Relaxed structures: CaGa2As2

The amount of Bi in CaGa2As2 was varied, by putting it in place of one As atom in cells of 70, 40 and 10 atoms. In each cell the atoms and the lattice relaxed.

CaGa2As2 (P63/mmc), relaxed in vdW-DF3-opt2 (Quantum ESPRESSO):
{"group": "P6_3/mmc", "cell": {"a": 3.98, "c": 16.622}, "sites": [["As", "4f", "1/3", "2/3", 0.6137], ["Ca", "2a", 0, 0, 0], ["Ga", "4f", "1/3", "2/3", 0.1762]]}

CaGa2As2 (P63/mmc), relaxed in PBEsol+D3(BJ) (VASP):
{"group": "P6_3/mmc", "cell": {"a": 3.914, "c": 16.347}, "sites": [["As", "4f", "1/3", "2/3", 0.6137], ["Ca", "2a", 0, 0, 0], ["Ga", "4f", "1/3", "2/3", 0.1764]]}

Bi substituting for As in CaGa2As2 (P63/mmc), 3.57% Bi, relaxed in r2SCAN (our DFT code):
{"group": "P3", "cell": {"a": 10.556, "c": 16.766}, "sites": [["As", "1b", "1/3", "2/3", 0.8813], ["As", "1c", "2/3", "1/3", 0.1157], ["As", "1c", "2/3", "1/3", 0.3842], ["As", "3d", 0.043, 0.2343, 0.615], ["As", "3d", 0.0463, 0.2359, 0.8865], ["As", "3d", 0.095, 0.476, 0.3838], ["As", "3d", 0.0959, 0.4769, 0.1151], ["As", "3d", 0.2381, 0.1887, 0.383], ["As", "3d", 0.2388, 0.191, 0.1153], ["As", "3d", 0.4748, 0.3767, 0.6149], ["As", "3d", 0.4756, 0.3784, 0.8863], ["Bi", "1b", "1/3", "2/3", 0.6193], ["Ca", "1a", 0, 0, 0.0018], ["Ca", "1a", 0, 0, 0.4993], ["Ca", "3d", 0.1378, 0.7162, 0.496], ["Ca", "3d", 0.1432, 0.7144, 0.9992], ["Ca", "3d", 0.4289, 0.1424, 0.0008], ["Ca", "3d", 0.4298, 0.1416, 0.4998], ["Ga", "1b", "1/3", "2/3", 0.1771], ["Ga", "1b", "1/3", "2/3", 0.323], ["Ga", "1c", "2/3", "1/3", 0.6763], ["Ga", "1c", "2/3", "1/3", 0.8229], ["Ga", "3d", 0.048, 0.2384, 0.176], ["Ga", "3d", 0.0488, 0.2391, 0.3217], ["Ga", "3d", 0.0738, 0.4601, 0.6806], ["Ga", "3d", 0.0897, 0.4721, 0.8254], ["Ga", "3d", 0.2353, 0.192, 0.6773], ["Ga", "3d", 0.2374, 0.191, 0.8236], ["Ga", "3d", 0.4764, 0.3813, 0.1767], ["Ga", "3d", 0.4769, 0.3812, 0.3224]]}

Bi substituting for As in CaGa2As2 (P63/mmc), 3.57% Bi, relaxed in PBEsol (our DFT code):
{"group": "P3", "cell": {"a": 10.511, "c": 16.639}, "sites": [["As", "1a", 0, 0, 0.1175], ["As", "1b", "1/3", "2/3", 0.6148], ["As", "1b", "1/3", "2/3", 0.8855], ["As", "3d", 0.0476, 0.8103, 0.886], ["As", "3d", 0.0478, 0.8096, 0.615], ["As", "3d", 0.1411, 0.4314, 0.3862], ["As", "3d", 0.1424, 0.4307, 0.1127], ["As", "3d", 0.4308, 0.287, 0.1124], ["As", "3d", 0.4325, 0.2906, 0.3861], ["As", "3d", 0.4757, 0.0945, 0.8858], ["As", "3d", 0.4782, 0.0951, 0.616], ["Bi", "1a", 0, 0, 0.3812], ["Ca", "1c", "2/3", "1/3", 0.5009], ["Ca", "1c", "2/3", "1/3", 0.9982], ["Ca", "3d", 0.0956, 0.6201, 0.9992], ["Ca", "3d", 0.0966, 0.6217, 0.5003], ["Ca", "3d", 0.2378, 0.0476, 0.0007], ["Ca", "3d", 0.2456, 0.0498, 0.5038], ["Ga", "1a", 0, 0, 0.6764], ["Ga", "1a", 0, 0, 0.8234], ["Ga", "1b", "1/3", "2/3", 0.1768], ["Ga", "1b", "1/3", "2/3", 0.3246], ["Ga", "3d", 0.049, 0.8057, 0.1738], ["Ga", "3d", 0.0533, 0.7929, 0.3197], ["Ga", "3d", 0.1432, 0.4284, 0.824], ["Ga", "3d", 0.1435, 0.4291, 0.6771], ["Ga", "3d", 0.4273, 0.2841, 0.6778], ["Ga", "3d", 0.4282, 0.2854, 0.8247], ["Ga", "3d", 0.4745, 0.0983, 0.3233], ["Ga", "3d", 0.4756, 0.0959, 0.1758]]}

Bi substituting for As in CaGa2As2 (P63/mmc), 3.57% Bi, relaxed in HSE06 (our DFT code):
{"group": "P3", "cell": {"a": 10.572, "c": 16.867}, "sites": [["As", "1a", 0, 0, 0.6157], ["As", "1a", 0, 0, 0.8845], ["As", "1c", "2/3", "1/3", 0.1186], ["As", "3d", 0.0974, 0.6203, 0.1135], ["As", "3d", 0.099, 0.6237, 0.385], ["As", "3d", 0.1424, 0.4279, 0.8847], ["As", "3d", 0.1446, 0.4285, 0.6169], ["As", "3d", 0.2352, 0.0433, 0.385], ["As", "3d", 0.2361, 0.0452, 0.1137], ["As", "3d", 0.4282, 0.2856, 0.6161], ["As", "3d", 0.4292, 0.2857, 0.8849], ["Bi", "1c", "2/3", "1/3", 0.3807], ["Ca", "1b", "1/3", "2/3", 0.5007], ["Ca", "1b", "1/3", "2/3", 0.9983], ["Ca", "3d", 0.045, 0.8082, 0.5002], ["Ca", "3d", 0.0468, 0.8091, 0.9992], ["Ca", "3d", 0.4712, 0.0884, 0.5039], ["Ca", "3d", 0.4764, 0.0954, 0.0007], ["Ga", "1a", 0, 0, 0.177], ["Ga", "1a", 0, 0, 0.3239], ["Ga", "1c", "2/3", "1/3", 0.6768], ["Ga", "1c", "2/3", "1/3", 0.823], ["Ga", "3d", 0.0943, 0.6179, 0.6781], ["Ga", "3d", 0.095, 0.6187, 0.8241], ["Ga", "3d", 0.1414, 0.4313, 0.3229], ["Ga", "3d", 0.1423, 0.4292, 0.1762], ["Ga", "3d", 0.2375, 0.0478, 0.6775], ["Ga", "3d", 0.2382, 0.0479, 0.8236], ["Ga", "3d", 0.4073, 0.2803, 0.3195], ["Ga", "3d", 0.4232, 0.2844, 0.1744]]}

Bi substituting for As in CaGa2As2 (P63/mmc), 6.25% Bi, relaxed in r2SCAN (our DFT code):
{"group": "P3m1", "cell": {"a": 8.009, "c": 16.775}, "sites": [["As", "1a", 0, 0, 0.8823], ["As", "1c", "2/3", "1/3", 0.1152], ["As", "1c", "2/3", "1/3", 0.3804], ["As", "3d", 0.1662, 0.3324, 0.1153], ["As", "3d", 0.1675, 0.335, 0.3835], ["As", "3d", 0.5007, 0.0013, 0.615], ["As", "3d", 0.5008, 0.0016, 0.8878], ["Bi", "1a", 0, 0, 0.6178], ["Ca", "1b", "1/3", "2/3", 0.001], ["Ca", "1b", "1/3", "2/3", 0.5011], ["Ca", "3d", 0.332, 0.166, 0.0004], ["Ca", "3d", 0.3408, 0.1704, 0.4952], ["Ga", "1a", 0, 0, 0.1772], ["Ga", "1a", 0, 0, 0.3232], ["Ga", "1c", "2/3", "1/3", 0.6783], ["Ga", "1c", "2/3", "1/3", 0.8248], ["Ga", "3d", 0.0001, 0.5, 0.1756], ["Ga", "3d", 0.0028, 0.5014, 0.3211], ["Ga", "3d", 0.1695, 0.3389, 0.8255], ["Ga", "3d", 0.1779, 0.3558, 0.6803]]}

Bi substituting for As in CaGa2As2 (P63/mmc), 6.25% Bi, relaxed in PBEsol (our DFT code):
{"group": "P3m1", "cell": {"a": 7.99, "c": 16.614}, "sites": [["As", "1a", 0, 0, 0.883], ["As", "1c", "2/3", "1/3", 0.1142], ["As", "1c", "2/3", "1/3", 0.3809], ["As", "3d", 0.1663, 0.3327, 0.1142], ["As", "3d", 0.1675, 0.335, 0.3845], ["As", "3d", 0.5006, 0.0012, 0.6137], ["As", "3d", 0.5009, 0.0018, 0.8889], ["Bi", "1a", 0, 0, 0.6176], ["Ca", "1b", "1/3", "2/3", 0.0009], ["Ca", "1b", "1/3", "2/3", 0.5009], ["Ca", "3d", 0.3317, 0.1659, 0.0005], ["Ca", "3d", 0.341, 0.1705, 0.4952], ["Ga", "1a", 0, 0, 0.1767], ["Ga", "1a", 0, 0, 0.324], ["Ga", "1c", "2/3", "1/3", 0.6773], ["Ga", "1c", "2/3", "1/3", 0.8251], ["Ga", "3d", 0.0003, 0.5002, 0.1748], ["Ga", "3d", 0.0032, 0.5016, 0.3218], ["Ga", "3d", 0.1696, 0.3391, 0.8264], ["Ga", "3d", 0.1786, 0.3572, 0.6798]]}

Bi substituting for As in CaGa2As2 (P63/mmc), 6.25% Bi, relaxed in HSE06 (our DFT code):
{"group": "P3m1", "cell": {"a": 8.018, "c": 16.887}, "sites": [["As", "1a", 0, 0, 0.8822], ["As", "1c", "2/3", "1/3", 0.1151], ["As", "1c", "2/3", "1/3", 0.3807], ["As", "3d", 0.1663, 0.3326, 0.1153], ["As", "3d", 0.1674, 0.3349, 0.3834], ["As", "3d", 0.5006, 0.0011, 0.615], ["As", "3d", 0.5009, 0.0018, 0.8878], ["Bi", "1a", 0, 0, 0.6181], ["Ca", "1b", "1/3", "2/3", 0.0008], ["Ca", "1b", "1/3", "2/3", 0.501], ["Ca", "3d", 0.3319, 0.166, 0.0004], ["Ca", "3d", 0.3403, 0.1702, 0.4953], ["Ga", "1a", 0, 0, 0.177], ["Ga", "1a", 0, 0, 0.3233], ["Ga", "1c", "2/3", "1/3", 0.678], ["Ga", "1c", "2/3", "1/3", 0.8248], ["Ga", "3d", 0.0026, 0.5013, 0.3213], ["Ga", "3d", 0.1695, 0.3389, 0.8257], ["Ga", "3d", 0.1779, 0.3558, 0.6801], ["Ga", "3d", 0.5001, 0.0001, 0.1755]]}

Bi substituting for As in CaGa2As2 (P63/mmc), 25% Bi, relaxed in r2SCAN (our DFT code):
10
Lattice="4.0832 0 0 -2.0416 3.5361 0 0 0 17.0588" pbc="T T T"
Ca 0 0 0.043
As 2.042 1.179 1.968
Ga 0 2.357 2.951
Ga 0 2.357 5.402
As 2.042 1.179 6.416
Ca 0 0 8.268
Bi 0 2.357 10.501
Ga 2.042 1.179 11.773
Ga 2.042 1.179 14.214
As 0 2.357 15.229

Bi substituting for As in CaGa2As2 (P63/mmc), 25% Bi, relaxed in PBEsol (our DFT code):
10
Lattice="4.057 0 0 -2.0285 3.5135 0 0 0 17.0041" pbc="T T T"
Ca 0 0 0.053
As 2.029 1.171 1.94
Ga 0 2.342 2.928
Ga 0 2.342 5.379
As 2.029 1.171 6.399
Ca 0 0 8.211
Bi 0 2.342 10.444
Ga 2.029 1.171 11.758
Ga 2.029 1.171 14.2
As 0 2.342 15.206

Bi substituting for As in CaGa2As2 (P63/mmc), 25% Bi, relaxed in vdW-DF3-opt2 (Quantum ESPRESSO):
10
Lattice="4.0787 0 0 -2.0393 3.5322 0 0 0 17.0525" pbc="T T T"
Ca 0 0 0.052
As 2.039 1.177 1.935
Ga 0 2.355 2.934
Ga 0 2.355 5.397
As 2.039 1.177 6.432
Ca 0 0 8.233
Bi 0 2.355 10.463
Ga 2.039 1.177 11.786
Ga 2.039 1.177 14.241
As 0 2.355 15.263

Bi substituting for As in CaGa2As2 (P63/mmc), 25% Bi, relaxed in PBEsol+D3(BJ) (VASP):
10
Lattice="4.0084 0 0 -2.0042 3.4713 0 0 0 16.7371" pbc="T T T"
Ca 0 0 0.057
As 2.004 1.157 1.901
Ga 0 2.314 2.879
Ga 0 2.314 5.296
As 2.004 1.157 6.302
Ca 0 0 8.081
Bi 0 2.314 10.26
Ga 2.004 1.157 11.578
Ga 2.004 1.157 13.985
As 0 2.314 14.977

Bi substituting for As in CaGa2As2 (P63/mmc), 25% Bi, relaxed in HSE06 (our DFT code):
10
Lattice="4.0825 0 0 -2.0412 3.5355 0 0 0 17.1613" pbc="T T T"
Ca 0 0 0.036
As 2.041 1.179 1.986
Ga 0 2.357 2.973
Ga 0 2.357 5.437
As 2.041 1.179 6.454
Ca 0 0 8.336
Bi 0 2.357 10.568
Ga 2.041 1.179 11.833
Ga 2.041 1.179 14.289
As 0 2.357 15.313
